Relaxed structures: InAs/In0.25Al0.25Ga0.5As0.3125Sb0.6875 on In0.625Al0.375As(001)

Each layer is strained to the substrate's lattice, and an alloy is one quasirandom cell.

Bulk In0.25Al0.25Ga0.5As0.3125Sb0.6875, strained in its (001) plane (4 Al, 5 As, 8 Ga, 4 In and 11 Sb atoms), relaxed in r2SCAN+rVV10:
32
Lattice="8.3835 0 0 0 8.3835 0 0 0 12.4441" pbc="T T T"
Ga 8.35 0.125 0.721
Ga 4.214 0.043 0.805
Ga 8.303 4.059 0.834
In 4.289 4.147 0.918
Sb 2.074 0.047 2.314
Sb 6.304 0.045 2.331
Sb 1.996 4.133 2.449
As 6.411 4.097 2.445
Al 6.321 6.191 3.739
Ga 6.316 2.118 3.932
Ga 2.059 6.314 3.864
Ga 2.086 2.058 4.036
As 4.244 2.053 5.33
As 8.347 2.038 5.361
Sb 4.223 6.335 5.352
Sb 8.345 6.363 5.392
Al 4.232 0.142 6.866
Ga 8.343 0.124 6.87
In 4.295 4.078 7.006
In 8.285 4.096 6.979
Sb 2.067 0.161 8.415
Sb 6.314 0.051 8.508
Sb 2.08 4.071 8.634
As 6.309 4.149 8.705
Al 6.32 6.229 10.012
Al 6.395 2.153 10.136
In 2.074 6.36 10.114
Ga 1.96 2.062 10.247
Sb 4.198 2.032 11.602
As 8.334 2.113 11.7
Sb 4.312 6.352 11.7
Sb 8.271 6.263 11.789

A superlattice of the two layers (5 Al, 32 As, 14 Ga, 29 In and 16 Sb atoms), relaxed in r2SCAN:
96
Lattice="8.3835 0 0 0 8.3835 0 0 0 37.4552" pbc="T T T"
In 4.215 0.071 0.677
In 0.014 4.112 0.748
In 4.181 4.128 0.715
In 8.361 0.094 0.759
As 2.118 0.027 2.27
As 6.265 0.031 2.313
As 2.107 4.16 2.312
As 6.28 4.163 2.293
In 2.101 6.296 3.837
In 6.283 6.282 3.844
In 2.105 2.083 3.898
In 6.276 2.104 3.906
As 0.002 6.29 5.418
As 4.19 6.289 5.426
As 0.001 2.093 5.457
As 4.188 2.095 5.476
In 0.001 4.201 7.012
In 4.189 4.204 7.019
In 4.191 8.371 7.022
In 8.381 8.373 7.016
As 2.095 4.196 8.588
As 6.286 4.196 8.589
As 2.094 8.378 8.591
As 6.287 8.378 8.593
In 2.099 2.097 10.159
In 6.282 2.096 10.162
In 2.097 6.285 10.164
In 6.283 6.287 10.167
As 0.001 2.101 11.728
As 4.188 2.092 11.747
As 0 6.28 11.727
As 4.187 6.29 11.743
In 4.192 4.195 13.315
In 8.378 4.192 13.307
In 0.009 8.379 13.284
In 4.177 8.378 13.329
As 2.089 4.201 14.881
As 6.289 4.201 14.889
As 2.068 8.369 14.9
As 6.309 8.369 14.857
In 2.068 2.106 16.443
In 6.306 2.077 16.418
In 2.061 6.272 16.487
In 6.314 6.301 16.463
As 4.198 2.025 17.96
As 4.198 6.357 18.009
As 8.367 2.119 18.059
As 8.367 6.253 18.117
Ga 0.007 0.021 19.393
Ga 4.181 0.023 19.366
In 4.274 4.167 19.486
Ga 8.31 4.154 19.514
Sb 6.276 0.005 20.921
Sb 2.105 0.028 20.979
As 6.376 4.128 21.062
Sb 2.021 4.154 21.098
Al 6.296 6.194 22.392
Ga 6.31 2.106 22.522
Ga 2.097 6.311 22.54
Ga 2.09 2.061 22.668
As 8.337 2.041 23.981
As 4.253 2.052 23.965
Sb 4.237 6.333 24.042
Sb 8.346 6.364 24.021
Ga 8.34 0.128 25.503
Al 4.24 0.153 25.521
In 8.29 4.097 25.619
In 4.301 4.064 25.669
Sb 2.065 0.16 27.058
Sb 6.321 0.053 27.161
Sb 2.079 4.067 27.295
As 6.321 4.147 27.362
Al 6.325 6.231 28.671
Al 6.399 2.151 28.793
In 2.078 6.366 28.778
Ga 1.96 2.05 28.905
Sb 4.204 2.025 30.265
As 8.331 2.107 30.359
Sb 4.322 6.365 30.37
Sb 8.27 6.273 30.456
Ga 4.232 0.052 31.941
Ga 8.339 0.134 31.851
Ga 8.303 4.056 31.933
In 4.291 4.147 32.02
Sb 2.072 0.066 33.429
Sb 6.314 0.061 33.503
Sb 1.992 4.131 33.543
As 6.414 4.085 33.55
Al 6.336 6.164 34.86
Ga 2.038 6.318 34.947
Ga 6.319 2.153 35.12
Ga 2.087 2.072 35.163
Sb 4.203 6.27 36.406
As 0.001 2.096 36.533
As 4.209 2.117 36.486
Sb 8.357 6.3 36.518
